Relaxed structures from a DFT study of As on Si's site next to Zn on Si's site in Si (Fd-3m)

They can include metastable forms and reference structures, such as a clean host or a free molecule. Learned potentials proposed many of the starting structures, and made any amorphous part.

A periodic cell (AsSi254Zn, charge +1), relaxed in r2SCAN:
256
Lattice="-10.8885 10.8885 10.8885 10.8885 -10.8885 10.8885 10.8885 10.8885 -10.8885" pbc="T T T"
Si 10.881 10.888 -10.873
Si 9.523 9.526 -9.52
Si 10.895 8.173 -8.163
Si 8.161 10.887 -8.162
Si 9.538 6.816 -6.807
Si 9.523 12.249 -6.805
Si 8.163 8.163 -5.447
Si 13.609 8.164 -5.447
Si 10.885 10.888 -5.447
Si 8.163 13.611 -5.445
Si 4.096 4.089 -4.063
Si 9.525 4.083 -4.083
Si 6.803 6.801 -4.085
Si 12.248 6.801 -4.089
Si 4.082 9.526 -4.082
Si 9.521 9.526 -4.09
Si 6.799 12.25 -4.087
Si 4.083 14.972 -4.082
Si 5.451 2.733 -2.687
Si 10.888 2.723 -2.722
Si 16.331 2.723 -2.721
Si 8.165 5.443 -2.721
Si 13.607 5.437 -2.731
Si 2.724 5.453 -2.699
Si 5.443 8.165 -2.723
Si 10.88 8.159 -2.735
Si 2.722 10.888 -2.723
Si 8.158 10.885 -2.731
Si 5.444 13.61 -2.722
Si 2.723 16.335 -2.724
Si 14.971 1.36 -1.36
Si 1.362 4.081 -1.354
Si 12.25 4.081 -1.363
Si 9.525 6.804 -1.363
Si 14.973 6.794 -1.377
Si 1.362 9.526 -1.361
Si 6.801 9.527 -1.364
Si 12.242 9.522 -1.385
Si 4.082 12.25 -1.361
Si 9.514 12.252 -1.378
Si 4.082 1.362 -1.346
Si 9.534 1.368 -1.349
Si 20.402 1.356 -1.342
Si 6.813 4.092 -1.341
Si 4.088 6.812 -1.349
Si 4.076 17.685 -1.346
Si 1.351 20.407 -1.337
Si 5.444 0 0.015
Si 10.894 -0.003 0.007
Si 16.332 -0.001 -0.001
Si 2.719 2.724 0.014
Si 8.171 2.723 0.013
Si 13.61 2.721 -0.001
Si 19.044 2.724 0.012
Si -0.004 5.448 0.008
Si 5.444 5.449 0.012
Si 10.884 5.439 -0.005
Si 13.591 8.145 -0.031
Si 2.719 8.173 0.007
Si 8.159 8.162 -0.005
Si 5.442 10.889 -0.001
Si 10.865 10.869 -0.031
Si 2.721 13.611 -0.002
Si 0.003 16.335 -0.002
Si 5.446 16.325 0.009
Si 2.721 19.049 0.015
Si 4.084 -1.364 1.369
Si 9.531 -1.364 1.364
Si 1.357 1.362 1.369
Si 6.808 1.361 1.369
Si 12.253 1.362 1.365
Si 17.687 1.358 1.367
Si 4.082 4.086 1.368
Si 9.53 4.084 1.368
Si 14.972 4.082 1.36
Si 1.358 6.81 1.364
Si 6.804 6.808 1.368
Si 12.245 6.796 1.355
Si 4.084 9.531 1.365
Si 9.515 9.524 1.354
Si 1.359 12.251 1.359
Si 6.802 12.25 1.359
Si 4.079 14.968 1.365
Si 1.359 17.69 1.368
Si 5.447 -2.728 2.727
Si 2.723 0.002 2.727
Si 8.171 -0.003 2.727
Si 13.612 -0.003 2.722
Si -0.007 2.726 2.727
Si 5.444 2.723 2.727
Si 10.891 2.722 2.725
Si 16.33 2.723 2.724
Si 2.718 5.449 2.727
Si 8.161 5.439 2.724
Si 13.609 5.442 2.719
Si 10.863 8.143 2.706
Si -0.007 8.176 2.724
Si 5.442 8.17 2.725
Si 2.72 10.891 2.722
Si 8.162 10.888 2.719
Si -0.002 13.613 2.717
Si 5.444 13.609 2.723
Si 2.721 16.329 2.726
Si -2.703 16.351 2.72
Si 1.364 -1.357 4.085
Si 6.813 -1.369 4.083
Si 12.252 -1.364 4.084
Si 17.69 -1.365 4.083
Si 4.084 1.362 4.083
Si 9.531 1.36 4.085
Si 14.971 1.36 4.082
Si 1.352 4.092 4.082
Si 6.803 4.081 4.086
Si 12.252 4.083 4.084
Si -1.38 6.826 4.079
Si 4.082 6.808 4.085
Si 9.516 6.796 4.086
Si 14.966 6.803 4.082
Si 1.359 9.53 4.084
Si 6.804 9.53 4.084
Si 12.206 9.487 4.079
Si 9.522 12.245 4.083
Si -1.365 12.258 4.083
Si 4.081 12.25 4.082
Si 1.358 14.969 4.084
Si 6.805 14.969 4.083
Si 4.083 17.69 4.084
Si 8.178 -2.734 5.447
Si 13.615 -2.725 5.442
Si 5.448 -0.003 5.444
Si 10.891 -0.001 5.444
Si 16.329 -0.003 5.442
Si 2.718 2.727 5.444
Si 8.169 2.723 5.443
Si 13.615 2.723 5.441
Si 5.444 5.447 5.443
Si 10.89 5.445 5.441
Si 16.33 5.445 5.445
Si -0.013 5.457 5.447
Si -2.749 8.195 5.449
Si 2.721 8.169 5.445
Si 8.165 8.169 5.442
Si -0.002 10.894 5.442
Si 5.444 10.893 5.442
Si -2.727 13.622 5.438
Si 2.72 13.608 5.443
Si 8.165 13.609 5.446
Si -5.436 16.323 5.439
Si -0.003 16.331 5.442
Si 5.444 16.33 5.444
Si -5.459 10.898 5.55
Si 6.808 -4.088 6.803
Si 12.261 -4.092 6.803
Si 4.084 -1.364 6.799
Si 9.53 -1.365 6.804
Si 1.356 1.362 6.798
Si 6.808 1.36 6.801
Si 12.257 1.36 6.799
Si -1.367 4.087 6.802
Si 4.082 4.086 6.801
Si 9.532 4.084 6.801
Si -4.095 6.815 6.803
Si 1.356 6.809 6.804
Si 6.805 6.809 6.801
Si 12.246 6.809 6.804
Si -6.821 9.522 6.837
Si -1.37 9.541 6.802
Si 4.082 9.534 6.8
Si 9.529 9.524 6.805
Si 1.36 12.249 6.807
Si -4.077 12.271 6.825
Si 6.804 12.25 6.807
Si 4.083 14.967 6.802
Si 10.867 -8.167 8.199
Si 8.167 -5.445 8.168
Si 5.444 -2.722 8.163
Si 10.89 -2.725 8.167
Si 2.72 -0.001 8.155
Si 8.167 0.001 8.166
Si -0.002 2.723 8.163
Si 5.448 2.726 8.16
Si 10.9 2.724 8.153
Si -2.725 5.447 8.167
Si 2.722 5.444 8.167
Si 8.171 5.45 8.156
Si -5.447 8.153 8.193
Si -0.003 8.169 8.167
Si 5.446 8.176 8.156
Si 10.888 8.168 8.17
Si -8.179 10.88 8.205
Si -2.713 10.891 8.188
Si 2.722 10.889 8.167
Si 8.167 10.89 8.166
Si 6.805 -6.806 9.529
Si 9.528 -4.084 9.527
Si 6.8 -1.36 9.526
Si 4.082 1.361 9.511
Si 9.544 1.363 9.507
Si -4.085 4.084 9.527
Si 1.361 4.078 9.527
Si 6.813 4.09 9.512
Si 12.25 4.085 9.524
Si -1.363 6.807 9.526
Si 4.085 6.818 9.511
Si 9.527 6.806 9.527
Si -4.087 9.532 9.534
Si 1.36 9.528 9.528
Si 6.806 9.528 9.525
Si 5.441 -5.441 10.889
Si 8.162 -2.715 10.89
Si 5.444 0.021 10.889
Si 10.885 0.003 10.886
Si -2.721 2.719 10.888
Si 2.742 2.721 10.891
Si 8.189 2.729 10.857
Si 0.006 5.44 10.891
Si 5.451 5.461 10.863
Si -2.72 8.164 10.896
Si 2.725 8.161 10.888
Si 8.167 8.169 10.887
Si 6.796 -4.072 12.248
Si 4.075 -1.394 12.196
Si 1.325 1.353 12.196
Si 6.825 1.398 12.216
Si -1.351 4.074 12.248
Si 4.12 4.094 12.224
Si 9.53 4.088 12.242
Si 6.809 6.807 12.243
Si 4.083 9.525 12.248
Si 9.521 -6.801 12.253
Si 9.519 -1.352 12.25
Si -4.08 6.8 12.253
Si 1.371 6.794 12.253
Si 8.155 -5.435 13.613
Si 5.426 -2.707 13.62
As 2.707 -0.015 13.604
Si 8.152 0.026 13.606
Si 0.014 2.705 13.621
Si 5.481 2.743 13.587
Si -2.713 5.434 13.614
Si 2.748 5.424 13.61
Si 0.009 8.158 13.613
Si 5.445 8.163 13.607
Zn 4.136 1.43 14.939
Si 6.821 4.099 14.941
Si 6.802 -6.804 14.972
Si 6.756 -1.301 14.966
Si 1.418 4.033 14.97
Si -1.342 6.786 14.969
Si 4.09 6.8 14.972
Si 2.726 -2.719 16.333
Si 0 0.007 16.335
Si 0.027 5.416 16.338
Si 2.729 2.695 16.443
Si 1.343 1.352 17.733
Si -1.355 4.074 17.694

A periodic cell (AsSi254Zn, charge +1), relaxed in HSE06:
256
Lattice="-10.8781 10.8781 10.8781 10.8781 -10.8781 10.8781 10.8781 10.8781 -10.8781" pbc="T T T"
Si 10.868 10.878 -10.86
Si 9.512 9.516 -9.51
Si 10.885 8.167 -8.156
Si 8.152 10.877 -8.154
Si 9.53 6.811 -6.801
Si 9.513 12.239 -6.799
Si 8.155 8.155 -5.443
Si 13.597 8.156 -5.443
Si 10.874 10.878 -5.443
Si 8.154 13.599 -5.44
Si 9.518 4.08 -4.079
Si 6.797 6.795 -4.08
Si 12.237 6.794 -4.087
Si 4.078 9.516 -4.079
Si 9.512 9.517 -4.088
Si 6.791 12.239 -4.086
Si 4.08 14.958 -4.079
Si 4.104 4.092 -4.048
Si 5.448 2.733 -2.674
Si 10.878 2.72 -2.72
Si 16.316 2.72 -2.719
Si 2.721 5.449 -2.695
Si 8.157 5.439 -2.719
Si 13.594 5.43 -2.731
Si 5.438 8.157 -2.722
Si 10.869 8.151 -2.735
Si 2.719 10.877 -2.721
Si 8.148 10.875 -2.731
Si 5.439 13.597 -2.719
Si 2.72 16.319 -2.722
Si 14.957 1.359 -1.36
Si 1.361 4.077 -1.35
Si 12.239 4.076 -1.362
Si 9.517 6.798 -1.363
Si 14.96 6.786 -1.38
Si 1.359 9.516 -1.361
Si 6.794 9.519 -1.364
Si 12.23 9.512 -1.389
Si 4.078 12.238 -1.361
Si 9.503 12.241 -1.38
Si 4.079 1.361 -1.339
Si 9.526 1.367 -1.346
Si 20.381 1.354 -1.338
Si 6.811 4.092 -1.333
Si 4.085 6.807 -1.346
Si 4.071 17.667 -1.343
Si 1.345 20.383 -1.329
Si 5.439 -0.001 0.017
Si 10.883 -0.004 0.007
Si 2.716 2.722 0.016
Si 8.164 2.72 0.015
Si 13.598 2.718 -0.001
Si 19.025 2.723 0.012
Si -0.004 5.443 0.007
Si 5.438 5.445 0.015
Si 10.873 5.432 -0.006
Si 13.576 8.133 -0.039
Si 2.716 8.165 0.007
Si 8.15 8.154 -0.007
Si 5.437 10.878 -0.002
Si 10.851 10.857 -0.039
Si 2.718 13.598 -0.003
Si 0.004 16.319 -0.003
Si 5.442 16.31 0.009
Si 2.718 19.029 0.018
Si 4.08 -1.363 1.37
Si 9.523 -1.365 1.364
Si 1.355 1.362 1.37
Si 6.802 1.359 1.369
Si 12.241 1.36 1.362
Si 17.67 1.357 1.365
Si 4.077 4.083 1.369
Si 9.522 4.079 1.368
Si 14.958 4.078 1.357
Si 1.355 6.804 1.363
Si 6.797 6.803 1.367
Si 12.234 6.788 1.351
Si 4.079 9.523 1.362
Si 9.504 9.515 1.35
Si 1.358 12.238 1.356
Si 6.796 12.239 1.356
Si 4.076 14.953 1.363
Si 1.357 17.672 1.368
Si 5.444 -2.726 2.724
Si 2.721 0.003 2.725
Si 8.165 -0.005 2.724
Si 13.599 -0.003 2.718
Si -0.008 2.725 2.724
Si 5.438 2.719 2.724
Si 10.882 2.718 2.723
Si 16.314 2.72 2.72
Si 2.714 5.445 2.724
Si 8.151 5.433 2.72
Si 13.596 5.436 2.714
Si 10.849 8.132 2.699
Si -0.009 8.17 2.72
Si 5.436 8.163 2.722
Si 2.716 10.881 2.718
Si 8.154 10.877 2.714
Si -0.002 13.6 2.713
Si 5.439 13.596 2.719
Si -2.697 16.339 2.714
Si 2.718 16.312 2.723
Si 1.363 -1.355 4.08
Si 6.81 -1.372 4.079
Si 12.241 -1.363 4.079
Si 17.672 -1.363 4.079
Si 4.08 1.361 4.08
Si 9.522 1.358 4.081
Si 14.957 1.358 4.076
Si 1.347 4.091 4.079
Si 6.796 4.077 4.082
Si 12.241 4.079 4.079
Si -1.386 6.827 4.074
Si 4.077 6.803 4.081
Si 9.505 6.788 4.081
Si 14.951 6.795 4.078
Si 1.357 9.521 4.079
Si 6.797 9.522 4.079
Si 12.188 9.472 4.075
Si -1.362 12.246 4.078
Si 4.077 12.239 4.077
Si 9.512 12.233 4.079
Si 1.357 14.953 4.079
Si 4.079 17.673 4.08
Si 8.176 -2.738 5.44
Si 13.603 -2.723 5.436
Si 5.445 -0.005 5.437
Si 10.881 -0.003 5.438
Si 16.313 -0.003 5.436
Si 2.713 2.726 5.437
Si 8.161 2.719 5.437
Si 13.603 2.719 5.435
Si 5.438 5.442 5.437
Si 10.879 5.439 5.435
Si 16.314 5.439 5.439
Si -0.019 5.458 5.44
Si -2.758 8.198 5.444
Si 2.717 8.162 5.439
Si 8.156 8.161 5.435
Si -0.002 10.884 5.436
Si 5.438 10.884 5.436
Si -2.721 13.613 5.429
Si 2.717 13.594 5.437
Si 8.157 13.596 5.439
Si -5.428 16.31 5.43
Si -0.002 16.316 5.435
Si 5.44 16.314 5.438
Si -5.448 10.883 5.584
Si 6.803 -4.085 6.795
Si 12.251 -4.089 6.796
Si 4.081 -1.363 6.791
Si 9.522 -1.366 6.796
Si 1.355 1.362 6.791
Si 6.802 1.358 6.793
Si 12.246 1.358 6.79
Si -1.366 4.085 6.795
Si 4.077 4.083 6.793
Si 9.522 4.08 6.793
Si -4.093 6.81 6.796
Si 1.353 6.803 6.797
Si 6.798 6.803 6.793
Si 12.232 6.801 6.799
Si -6.83 9.507 6.841
Si -1.37 9.534 6.795
Si 4.077 9.526 6.792
Si 9.518 9.514 6.799
Si 1.359 12.237 6.8
Si 6.798 12.239 6.8
Si -4.066 12.275 6.83
Si 4.08 14.951 6.793
Si 2.718 0 8.144
Si 5.443 2.724 8.148
Si 10.892 2.721 8.142
Si 8.163 5.444 8.146
Si 5.44 8.17 8.146
Si 10.855 -8.159 8.195
Si 8.162 -5.441 8.158
Si 5.441 -2.72 8.152
Si 10.881 -2.725 8.157
Si 8.16 -0.001 8.155
Si -0.002 2.722 8.153
Si -2.722 5.445 8.158
Si 2.718 5.44 8.157
Si -5.44 8.145 8.188
Si -0.006 8.162 8.158
Si 10.877 8.159 8.163
Si -8.175 10.867 8.21
Si -2.71 10.88 8.182
Si 2.719 10.878 8.159
Si 8.158 10.88 8.158
Si 6.799 -6.798 9.518
Si 9.519 -4.08 9.517
Si 6.794 -1.359 9.515
Si 4.079 1.36 9.498
Si 9.537 1.361 9.493
Si -4.08 4.082 9.518
Si 1.36 4.074 9.517
Si 6.806 4.086 9.5
Si 12.239 4.081 9.514
Si -1.361 6.8 9.518
Si 4.08 6.813 9.498
Si 9.517 6.798 9.518
Si -4.083 9.523 9.527
Si 1.358 9.517 9.519
Si 6.799 9.519 9.515
Si 8.186 2.727 10.838
Si 5.447 5.459 10.845
Si 5.436 -5.435 10.877
Si 8.155 -2.713 10.878
Si 5.44 0.022 10.874
Si 10.874 0.002 10.874
Si -2.717 2.717 10.877
Si 2.741 2.718 10.876
Si 0.006 5.435 10.879
Si -2.716 8.156 10.884
Si 2.722 8.152 10.877
Si 8.159 8.162 10.875
Si 5.438 10.877 10.876
Si 9.511 -6.793 12.242
Si 6.789 -4.065 12.235
Si 4.07 -1.398 12.173
Si 9.508 -1.351 12.239
Si 1.319 1.351 12.174
Si 6.825 1.397 12.193
Si -1.347 4.07 12.236
Si 4.118 4.093 12.205
Si 9.521 4.083 12.229
Si -4.074 6.793 12.241
Si 1.37 6.784 12.242
Si 6.802 6.8 12.23
Si 4.079 9.516 12.235
Si 8.146 -5.428 13.599
Si 5.415 -2.704 13.604
As 2.686 -0.034 13.572
Si 8.145 0.031 13.588
Si 0.016 2.697 13.606
Si 5.496 2.755 13.553
Si -2.709 5.427 13.599
Si 2.751 5.417 13.594
Si 0.011 8.148 13.598
Si 5.44 8.155 13.592
Si 6.736 -1.285 14.941
Zn 4.121 1.429 14.882
Si 6.821 4.1 14.926
Si 6.796 -6.797 14.957
Si 1.432 4.013 14.951
Si -4.079 4.077 14.956
Si -1.333 6.772 14.954
Si 4.086 6.794 14.958
Si 2.721 -2.72 16.314
Si -0.003 0.004 16.317
Si 0.038 5.399 16.322
Si 2.727 2.689 16.464
Si 1.334 1.337 17.728
Si -1.352 4.068 17.676

A periodic cell (AsSi254Zn, charge +1, net moment 2 μB), relaxed in HSE06:
256
Lattice="-10.8781 10.8781 10.8781 10.8781 -10.8781 10.8781 10.8781 10.8781 -10.8781" pbc="T T T"
Si 9.517 9.518 -9.517
Si 10.885 8.166 -8.16
Si 8.158 10.879 -8.159
Si 9.53 6.811 -6.795
Si 6.798 9.52 -6.8
Si 10.882 5.44 -5.441
Si 5.443 5.454 -5.434
Si 8.159 8.163 -5.441
Si 5.439 16.313 -5.438
Si 4.093 4.105 -4.053
Si 9.526 4.084 -4.075
Si 6.803 6.807 -4.075
Si 12.24 6.797 -4.083
Si 4.078 9.52 -4.079
Si 9.516 9.521 -4.083
Si 6.793 12.24 -4.084
Si 4.078 14.956 -4.079
Si 5.443 2.724 -2.705
Si 10.882 2.718 -2.718
Si 16.316 2.719 -2.719
Si 8.158 5.439 -2.72
Si 13.595 5.43 -2.729
Si 2.718 5.459 -2.699
Si 5.437 8.163 -2.718
Si 10.871 8.152 -2.73
Si 2.719 10.879 -2.719
Si 8.149 10.876 -2.728
Si 5.438 13.597 -2.719
Si 4.081 1.362 -1.353
Si 14.958 1.359 -1.36
Si 20.394 1.356 -1.356
Si 1.362 4.079 -1.359
Si 6.803 4.084 -1.351
Si 12.24 4.075 -1.361
Si 9.516 6.797 -1.361
Si 14.96 6.783 -1.375
Si 1.361 9.518 -1.36
Si 6.794 9.521 -1.361
Si 12.231 9.512 -1.378
Si 4.078 12.239 -1.36
Si 9.502 12.241 -1.375
Si 4.075 17.675 -1.356
Si 1.358 20.395 -1.356
Si 9.53 1.363 -1.347
Si 4.082 6.811 -1.347
Si -0.001 0 0.002
Si 5.439 -0.001 0.004
Si 10.885 -0.001 0.007
Si 16.318 0.001 -0.002
Si 2.718 2.72 0.004
Si 8.159 2.718 0.004
Si 13.598 2.717 0
Si -0.002 5.44 0.002
Si 5.437 5.44 0.004
Si 10.871 5.428 -0.006
Si 16.315 5.437 0
Si 13.576 8.127 -0.031
Si 2.718 8.166 0.007
Si 8.147 8.152 -0.006
Si 0.001 10.879 0
Si 5.436 10.879 0
Si 10.846 10.857 -0.031
Si 2.72 13.599 -0.002
Si 8.156 13.596 0
Si 0.001 16.318 -0.001
Si 4.079 -1.361 1.362
Si 9.517 -1.358 1.36
Si 14.957 -1.358 1.358
Si 1.358 1.36 1.362
Si 6.798 1.359 1.362
Si 12.241 1.36 1.364
Si 17.676 1.358 1.36
Si 4.078 4.079 1.362
Si 9.516 4.075 1.363
Si 14.958 4.076 1.359
Si 1.361 6.798 1.36
Si 6.794 6.797 1.363
Si 12.231 6.781 1.354
Si -1.357 9.517 1.359
Si 4.079 9.522 1.364
Si 9.5 9.512 1.354
Si 1.361 12.238 1.359
Si 6.795 12.239 1.359
Si -1.359 14.957 1.363
Si 4.077 14.957 1.36
Si 1.359 17.676 1.362
Si 5.44 -2.722 2.72
Si 10.877 -2.718 2.72
Si 16.317 -2.715 2.719
Si 2.72 0.001 2.72
Si 8.158 0 2.721
Si 13.598 0 2.721
Si -0.003 2.721 2.72
Si 5.436 2.717 2.72
Si 10.877 2.717 2.721
Si 16.317 2.719 2.72
Si 2.719 5.439 2.721
Si 8.149 5.43 2.718
Si 13.595 5.431 2.717
Si 10.846 8.127 2.698
Si 0.001 8.158 2.72
Si 5.436 8.158 2.721
Si -2.711 10.88 2.722
Si 2.719 10.879 2.721
Si 8.15 10.876 2.717
Si 0.004 13.598 2.719
Si 5.438 13.598 2.72
Si -2.7 16.337 2.718
Si 2.72 16.317 2.72
Si 4.08 -4.08 4.079
Si 9.515 -4.076 4.076
Si 14.959 -4.073 4.082
Si 1.363 -1.356 4.08
Si 6.798 -1.36 4.078
Si 12.236 -1.358 4.08
Si -1.361 1.361 4.079
Si 4.078 1.359 4.079
Si 9.517 1.359 4.081
Si 14.956 1.359 4.079
Si -4.079 4.078 4.079
Si 1.359 4.079 4.078
Si 6.793 4.074 4.081
Si 12.236 4.076 4.081
Si -1.357 6.796 4.076
Si 4.078 6.798 4.081
Si 9.502 6.783 4.082
Si 14.955 6.788 4.077
Si -4.076 9.522 4.075
Si 1.361 9.517 4.08
Si 6.795 9.517 4.081
Si 12.186 9.467 4.073
Si -1.354 12.24 4.082
Si 4.078 12.237 4.079
Si 9.507 12.236 4.077
Si -4.054 14.984 4.094
Si 1.361 14.957 4.079
Si 5.438 -5.439 5.439
Si 10.872 -5.433 5.443
Si 2.72 -2.72 5.437
Si 8.156 -2.718 5.441
Si 13.596 -2.715 5.439
Si -0.001 0.001 5.437
Si 5.439 0 5.439
Si 10.875 0.001 5.441
Si 16.314 0 5.437
Si -2.72 2.719 5.439
Si 2.719 2.72 5.439
Si 8.158 2.719 5.439
Si 13.597 2.719 5.44
Si 0.001 5.437 5.441
Si 5.438 5.439 5.439
Si 10.877 5.437 5.438
Si -2.714 8.153 5.443
Si 2.719 8.156 5.441
Si 8.156 8.158 5.438
Si 0.004 10.877 5.439
Si 5.438 10.878 5.44
Si -2.706 13.603 5.444
Si 2.719 13.595 5.437
Si 8.154 13.598 5.44
Si -5.37 10.854 5.509
Si 6.799 -4.08 6.798
Si 12.24 -4.078 6.799
Si 4.08 -1.361 6.796
Si 9.516 -1.36 6.801
Si 1.358 1.361 6.796
Si 6.799 1.359 6.798
Si 12.237 1.358 6.799
Si -1.361 4.08 6.798
Si 4.078 4.08 6.798
Si 9.517 4.078 6.8
Si -4.082 6.799 6.797
Si 1.359 6.797 6.801
Si 6.797 6.798 6.8
Si 12.235 6.803 6.795
Si -6.804 9.522 6.803
Si -1.359 9.521 6.798
Si 4.077 9.518 6.799
Si 9.522 9.516 6.795
Si 1.361 12.237 6.799
Si 6.797 12.237 6.8
Si -4.054 12.252 6.825
Si 4.08 14.952 6.794
Si 10.872 -8.155 8.165
Si 8.157 -5.439 8.159
Si 5.437 -2.72 8.157
Si 10.876 -2.718 8.16
Si 2.716 -0.003 8.151
Si 8.154 0 8.162
Si -0.001 2.718 8.157
Si 5.439 2.72 8.155
Si 10.879 2.721 8.157
Si -2.72 5.439 8.159
Si 2.719 5.435 8.162
Si 8.159 5.44 8.158
Si 13.598 5.442 8.155
Si -5.436 8.153 8.165
Si 0.001 8.157 8.16
Si 5.44 8.16 8.157
Si 10.879 8.16 8.159
Si -8.157 10.88 8.168
Si -2.701 10.877 8.179
Si 2.72 10.878 8.159
Si 8.161 10.879 8.155
Si 6.799 -6.8 9.518
Si 9.518 -4.08 9.518
Si 6.794 -1.363 9.522
Si 4.076 1.358 9.508
Si 9.521 1.356 9.516
Si -4.081 4.08 9.518
Si 1.356 4.075 9.523
Si 6.796 4.077 9.519
Si 12.237 4.081 9.517
Si -1.361 6.799 9.518
Si 4.075 6.802 9.516
Si 9.517 6.798 9.519
Si -4.081 9.521 9.52
Si 1.359 9.52 9.518
Si 6.8 9.518 9.517
Si 8.156 -8.157 10.88
Si 8.158 -2.718 10.88
Si 5.43 0.009 10.88
Si 2.728 2.711 10.88
Si 8.164 2.723 10.873
Si -5.438 5.437 10.88
Si 0.001 5.439 10.88
Si 5.442 5.445 10.873
Si -8.159 8.158 10.88
Si -2.719 8.157 10.88
Si 2.719 8.161 10.878
Si 8.159 8.16 10.877
Si 9.516 -6.797 12.238
Si 6.794 -4.076 12.235
Si 4.072 -1.412 12.187
Si 1.308 1.353 12.187
Si 6.803 1.356 12.242
Si -1.356 4.075 12.235
Si 4.075 4.084 12.242
Si -4.078 6.797 12.238
Si 1.358 6.803 12.237
Si 6.798 6.8 12.241
Si 8.154 -5.436 13.598
Si 5.43 -2.718 13.607
As 2.685 -0.034 13.564
Si 0.001 2.711 13.607
Si 5.508 2.79 13.574
Si -2.717 5.435 13.598
Si 2.721 5.448 13.6
Zn 4.09 1.372 14.969
Si -4.081 4.08 14.957
Si 1.363 4.084 14.954
Si 2.728 -2.718 16.309
Si 0.001 0.009 16.309
Si 2.695 2.79 16.388
Si 1.363 1.356 17.682
Si -1.36 4.077 17.675
